Relaxed point defects in Zr2MnAl3 (R-3m)

Each is one defect in a periodic cell, named by the atoms that it adds and removes. Nearby atoms may have rearranged, and its site needn't be the most stable one. Unless it was free, the lattice is the bulk crystal's, which may come from another functional.

One Zr vacancy (Al48Mn16Zr31, net moment 2.8 μB), relaxed in r2SCAN:
95
Lattice="0 -15.3172 8.5558 5.3208 -18.3994 -0.0336 0 36.7987 0.0672" pbc="T T T"
Mn 2.666 4.588 0.022
Mn 2.654 22.987 0.055
Zr 2.659 -1.519 0.516
Zr 2.66 7.677 0.53
Zr 0 12.284 0.511
Zr 2.662 16.881 0.55
Zr 0 3.067 0.554
Zr 0 21.488 0.564
Zr 2.661 26.076 0.564
Zr 0 30.682 0.566
Al 3.997 -13.043 2.133
Al 1.33 -8.432 2.132
Al 3.992 -8.432 2.129
Al 2.672 -6.126 2.131
Al 1.333 -3.82 2.134
Al 3.994 -3.809 2.097
Al 0 -1.535 2.094
Al 1.337 0.769 2.118
Al 3.99 0.764 2.135
Al 1.327 14.59 2.13
Al 0 16.87 2.142
Al 2.655 3.068 2.151
Al 1.324 5.356 2.166
Al 3.989 5.371 2.171
Al 0 7.663 2.169
Al 1.329 9.967 2.163
Al 3.99 9.968 2.165
Al 2.649 12.273 2.164
Al 3.987 14.579 2.168
Al 1.331 19.163 2.168
Al 3.984 19.168 2.152
Al 2.666 21.467 2.185
Al 1.332 23.77 2.204
Al 0 26.068 2.204
Zr 2.664 -10.744 3.753
Zr 0 -6.14 3.764
Zr 2.594 -1.495 3.789
Zr 0 2.97 3.828
Zr 2.657 7.655 3.787
Zr 0 12.266 3.79
Zr 2.727 16.904 3.822
Zr 0 21.453 3.83
Mn 2.661 -7.628 4.268
Mn 0 -3.124 4.296
Mn 2.713 1.579 4.297
Mn 0 6.099 4.316
Mn 2.659 10.771 4.301
Mn 0 15.331 4.3
Mn 2.607 19.978 4.331
Mn 0 24.512 4.355
Zr 2.675 -13.786 4.783
Zr 2.661 -4.56 4.784
Zr 2.646 4.613 4.816
Zr 0 9.218 4.828
Zr 2.66 13.839 4.818
Zr 0 18.412 4.838
Zr 0 27.618 4.863
Al 3.968 -20.738 6.423
Al 2.608 -18.381 6.432
Al 1.319 -16.077 6.435
Al 3.957 -16.051 6.437
Al 1.329 -11.481 6.429
Al 3.99 -11.485 6.419
Al 2.66 -9.189 6.416
Al 1.331 -6.897 6.422
Al 3.992 -6.891 6.417
Al 0 -4.613 6.439
Al 3.993 -2.297 6.417
Al 2.661 9.21 6.45
Al 1.353 -2.339 6.456
Al 2.713 0.018 6.465
Al 1.364 2.348 6.47
Al 4.002 2.323 6.468
Al 0 4.62 6.453
Al 1.33 6.914 6.453
Al 3.992 6.918 6.463
Al 1.329 11.508 6.451
Al 3.99 11.503 6.456
Al 0 13.808 6.452
Al 1.328 16.103 6.451
Al 0 23.02 6.491
Zr 0 0.01 7.865
Zr 2.656 -23.012 8.028
Zr 2.662 -13.783 8.047
Zr 0 -9.197 8.059
Zr 2.664 -4.613 8.062
Zr 2.658 4.616 8.081
Zr 0 9.199 8.091
Zr 0 18.387 8.098
Mn 2.633 -19.957 8.544
Mn 0 -15.275 8.552
Mn 0 -6.107 8.57
Mn 2.688 -1.557 8.578
Mn 0 3.131 8.574
Mn 0 12.298 8.598

One Mn vacancy (Al48Mn15Zr32, net moment 2.6 μB), relaxed in r2SCAN:
95
Lattice="0 -15.3172 8.5558 5.3208 -18.3994 -0.0336 0 36.7987 0.0672" pbc="T T T"
Mn 2.667 -4.638 -0.005
Mn 2.663 4.589 0.026
Mn 2.653 13.761 0.029
Mn 2.658 22.988 0.06
Zr 2.693 -1.552 0.54
Zr 0 3.114 0.53
Zr 2.658 7.675 0.534
Zr 0 12.276 0.528
Zr 2.628 16.848 0.573
Zr 0 21.491 0.569
Zr 2.663 26.075 0.567
Zr 0 30.677 0.564
Al 3.989 -13.026 2.14
Al 3.992 -8.435 2.126
Al 2.66 -6.135 2.136
Al 1.324 -3.838 2.129
Al 3.992 -3.835 2.134
Al 0 -1.534 2.082
Al 1.333 0.77 2.101
Al 3.991 0.777 2.137
Al 3.987 19.17 2.135
Al 2.664 3.073 2.162
Al 1.332 5.373 2.174
Al 3.993 5.37 2.173
Al 0 7.668 2.164
Al 1.329 9.964 2.16
Al 3.991 9.965 2.162
Al 2.661 12.264 2.17
Al 1.329 14.564 2.168
Al 3.997 14.561 2.162
Al 0 16.871 2.163
Al 1.33 19.177 2.171
Al 2.657 21.472 2.196
Al 1.328 23.77 2.206
Al 0 26.067 2.198
Al 1.33 28.364 2.196
Zr 2.66 -10.743 3.764
Zr 0 -6.141 3.761
Zr 2.655 -1.524 3.756
Zr 0 3.06 3.767
Zr 2.66 7.656 3.798
Zr 0 12.259 3.797
Zr 2.666 16.875 3.79
Zr 0 21.457 3.863
Mn 2.665 -7.641 4.268
Mn 0 -3.075 4.276
Mn 2.666 1.556 4.29
Mn 0 6.124 4.319
Mn 2.656 10.758 4.302
Mn 0 15.317 4.323
Mn 2.655 19.956 4.323
Mn 0 24.534 4.352
Zr 2.656 -13.767 4.802
Zr 2.662 -4.571 4.789
Zr 0 0.018 4.769
Zr 2.665 4.633 4.836
Zr 0 9.215 4.828
Zr 2.659 13.829 4.822
Zr 0 18.433 4.853
Zr 0 27.608 4.864
Al 3.993 -20.684 6.394
Al 2.668 -18.387 6.414
Al 3.991 -16.096 6.409
Al 1.327 -11.488 6.429
Al 3.993 -11.479 6.43
Al 2.658 -9.187 6.425
Al 1.331 -6.889 6.415
Al 3.989 -6.891 6.421
Al 0 -4.585 6.414
Al 1.328 -2.285 6.427
Al 3.985 -2.293 6.436
Al 2.652 0.012 6.448
Al 1.33 2.303 6.442
Al 0 4.614 6.445
Al 3.99 11.51 6.449
Al 1.337 -16.085 6.459
Al 3.984 2.314 6.493
Al 1.328 6.92 6.464
Al 3.994 6.911 6.463
Al 2.663 9.212 6.459
Al 1.332 11.509 6.454
Al 0 13.808 6.458
Al 1.336 16.106 6.469
Al 0 23.009 6.517
Zr 2.663 -23.004 8.024
Zr 2.681 -13.766 8.029
Zr 0 -9.197 8.055
Zr 2.658 -4.605 8.058
Zr 0 0.004 8.059
Zr 2.64 4.633 8.063
Zr 0 9.205 8.091
Zr 0 18.358 8.069
Mn 0 -6.096 8.56
Mn 0 3.113 8.577
Mn 0 12.299 8.597

One Al vacancy (Al47Mn16Zr32, net moment 2.8 μB), relaxed in r2SCAN:
95
Lattice="0 -15.3172 8.5558 5.3208 -18.3994 -0.0336 0 36.7987 0.0672" pbc="T T T"
Mn 2.66 -4.614 -0.002
Mn 2.66 4.575 0.018
Mn 2.66 22.978 0.057
Zr 2.66 -1.528 0.514
Zr 0.003 3.075 0.53
Zr 5.318 3.075 0.53
Zr 2.66 7.684 0.529
Zr 0.006 12.314 0.519
Zr 5.315 12.314 0.519
Zr 2.66 16.89 0.565
Zr 2.66 26.079 0.562
Al 3.992 -13.03 2.131
Al 3.992 -8.429 2.121
Al 2.66 -6.127 2.13
Al 1.331 -3.826 2.147
Al 3.989 -3.826 2.147
Al 0 -1.529 2.143
Al 1.328 0.765 2.14
Al 3.993 0.765 2.14
Al 2.66 3.063 2.168
Al 1.33 5.366 2.161
Al 3.991 5.366 2.161
Al 0.001 7.67 2.16
Al 5.32 7.67 2.16
Al 1.33 9.975 2.159
Al 3.991 9.975 2.159
Al 2.66 12.277 2.152
Al 1.328 14.575 2.18
Al 3.993 14.575 2.18
Al 0 16.87 2.177
Al 1.331 19.167 2.173
Al 3.989 19.167 2.173
Al 2.66 21.467 2.19
Al 1.329 23.769 2.199
Al 1.329 28.37 2.188
Zr 5.318 -24.533 3.723
Zr 2.66 -10.739 3.758
Zr 2.66 -1.549 3.755
Zr 0.006 3.026 3.801
Zr 5.315 3.026 3.801
Zr 2.66 7.656 3.791
Zr 0.003 12.266 3.79
Zr 2.66 16.868 3.806
Mn 2.66 -16.845 4.255
Mn 2.66 -7.637 4.263
Mn 0.006 -3.073 4.296
Mn 5.315 -3.073 4.296
Mn 2.66 1.485 4.327
Mn 0.004 6.117 4.317
Mn 5.316 6.117 4.317
Mn 2.66 10.766 4.302
Zr 5.274 -18.384 4.769
Zr 2.66 -13.786 4.785
Zr 2.66 -4.557 4.794
Zr 2.66 4.617 4.819
Zr 0 9.22 4.824
Zr 2.66 13.83 4.825
Zr 0.047 18.414 4.837
Zr 0 27.619 4.857
Al 3.993 -25.28 6.383
Al 3.987 -20.695 6.401
Al 2.66 -18.388 6.404
Al 1.334 -16.08 6.408
Al 3.987 -16.08 6.408
Al 1.328 -11.495 6.425
Al 3.993 -11.495 6.425
Al 2.66 -9.19 6.42
Al 1.332 -6.885 6.414
Al 3.989 -6.885 6.414
Al 0.022 -4.567 6.433
Al 5.298 -4.567 6.433
Al 1.35 -2.225 6.411
Al 3.971 -2.225 6.411
Al 0.022 4.59 6.443
Al 5.298 4.59 6.443
Al 1.35 2.249 6.465
Al 3.971 2.249 6.465
Al 1.332 6.909 6.461
Al 3.989 6.909 6.461
Al 2.66 9.214 6.456
Al 1.328 11.519 6.451
Al 1.334 16.104 6.468
Zr 2.66 -22.99 8.023
Zr 5.274 -18.391 8.039
Zr 2.66 -13.807 8.051
Zr 0 -9.196 8.052
Zr 2.66 -4.593 8.057
Zr 2.66 4.581 8.082
Zr 0 9.203 8.085
Zr 0.047 18.408 8.106
Mn 2.66 -1.462 8.548
Mn 0.004 -6.094 8.559
Mn 5.316 -6.094 8.559
Mn 0.006 3.096 8.58
Mn 5.315 3.096 8.58
